Relaxed structures from a DFT study of the gas-phase reaction Si(CH3)3(NHSi(CH3)3) + Si(OH)(OSiH3)3 → Si(OH)(CH3)3 + Si(CH3)3(NHSi(OSiH3)3); second reactant: a molecular model of a lone silanol, surface modeled: silica

They can include metastable forms and fragments. Learned potentials proposed many of the starting structures.

A free molecule (3 C, 10 H, 1 O and 1 Si atoms, singlet), relaxed in ωB97X-D3(BJ):
15
pbc="F F F"
C 1.533 -0.341 -0.814
H 2.263 -0.132 -0.014
H 1.763 0.332 -1.656
H 1.69 -1.377 -1.154
Si -0.214 -0.092 -0.196
C -0.606 -1.277 1.184
H -0.498 -2.32 0.848
H 0.072 -1.122 2.04
H -1.64 -1.14 1.538
C -0.419 1.679 0.367
H -0.225 2.388 -0.455
H -1.44 1.862 0.738
H 0.286 1.914 1.181
O -1.309 -0.447 -1.4
H -1.259 0.073 -2.206

The products' complex (6 C, 29 H, 1 N, 4 O and 6 Si atoms, singlet), relaxed in ωB97X-D3(BJ):
46
pbc="F F F"
C 2.098 1.165 2.865
H 1.57 0.545 3.607
H 1.423 1.987 2.574
H 2.978 1.611 3.357
Si 2.599 0.145 1.382
C 3.489 1.229 0.145
H 3.792 0.648 -0.741
H 4.395 1.674 0.587
H 2.843 2.056 -0.193
C 3.652 -1.298 1.907
H 3.988 -1.878 1.034
H 4.544 -0.96 2.459
H 3.081 -1.974 2.563
N -0.553 0.346 -1.32
H 0.1 0.445 -2.091
Si -1.483 1.8 -1.001
C -0.276 3.134 -0.493
H 0.255 2.853 0.43
H -0.794 4.089 -0.308
H 0.478 3.311 -1.278
C -2.403 2.319 -2.541
H -1.709 2.523 -3.372
H -3.089 1.52 -2.864
H -2.995 3.232 -2.365
C -2.677 1.432 0.38
H -3.275 2.332 0.598
H -2.151 1.141 1.301
H -3.374 0.622 0.115
O 1.251 -0.51 0.667
H 0.724 0.055 0.07
Si -1.125 -1.265 -1.157
O -2.476 -1.496 -2.039
Si -3.895 -2.256 -1.712
H -4.687 -1.468 -0.731
H -3.655 -3.615 -1.163
H -4.656 -2.358 -2.981
O -1.54 -1.585 0.375
Si -1.085 -1.825 1.933
H -2.25 -2.469 2.598
H -0.823 -0.538 2.621
H 0.079 -2.731 2.043
O 0.023 -2.27 -1.7
Si 1.554 -2.795 -1.426
H 2.533 -1.706 -1.672
H 1.713 -3.335 -0.056
H 1.81 -3.881 -2.407

The reactants' complex (6 C, 29 H, 1 N, 4 O and 6 Si atoms, singlet), relaxed in ωB97X-D3(BJ):
46
pbc="F F F"
C -0.78 -1.165 3.846
H -1.529 -1.922 3.561
H -1.318 -0.274 4.201
H -0.2 -1.571 4.691
Si 0.347 -0.767 2.406
C 1.552 0.575 2.885
H 2.207 0.837 2.04
H 2.189 0.23 3.716
H 1.037 1.489 3.22
C 1.244 -2.321 1.885
H 1.934 -2.119 1.052
H 1.824 -2.741 2.722
H 0.53 -3.094 1.555
N -0.556 -0.2 1.014
H -1.115 -0.943 0.606
Si -1.328 1.361 0.797
C -0.061 2.649 0.333
H -0.562 3.618 0.173
H 0.47 2.384 -0.593
H 0.688 2.787 1.127
C -2.568 1.126 -0.583
H -2.095 0.678 -1.471
H -3.388 0.459 -0.269
H -3.013 2.087 -0.884
C -2.207 1.916 2.354
H -2.721 2.875 2.182
H -1.5 2.064 3.186
H -2.96 1.179 2.675
O 1.479 -0.235 -0.942
H 0.805 -0.17 -0.222
Si 0.913 -0.245 -2.459
O -0.407 -1.202 -2.587
Si -0.772 -2.711 -2.065
H -1.507 -2.628 -0.772
H -1.646 -3.369 -3.064
H 0.462 -3.511 -1.857
O 0.468 1.229 -2.957
Si -0.659 2.044 -3.821
H -1.804 1.16 -4.154
H -0.046 2.552 -5.074
H -1.139 3.19 -3.009
O 2.105 -0.807 -3.405
Si 3.574 -1.469 -3.072
H 4.472 -0.466 -2.45
H 4.156 -1.926 -4.358
H 3.424 -2.632 -2.159
